Relaxed crystal structures

NiMn2F6 (P-1), relaxed in r2SCAN+U:
{"group": "P-1", "cell": {"a": 8.257, "b": 6.165, "c": 4.483, "alpha": 89.31, "beta": 89.97, "gamma": 77.63}, "sites": [["Ni", "2i", 0.1705, 0.0924, 0.0014], ["Mn", "2i", 0.4913, 0.2435, 0.4811], ["Mn", "2i", 0.8481, 0.3832, 0.5122], ["F", "2i", 0.9483, 0.1236, 0.2183], ["F", "2i", 0.2646, 0.3118, 0.2444], ["F", "2i", 0.6193, 0.4676, 0.2873], ["F", "2i", 0.9324, 0.6446, 0.2587], ["F", "2i", 0.2785, 0.8329, 0.2606], ["F", "2i", 0.6179, 0.9658, 0.2438]]}
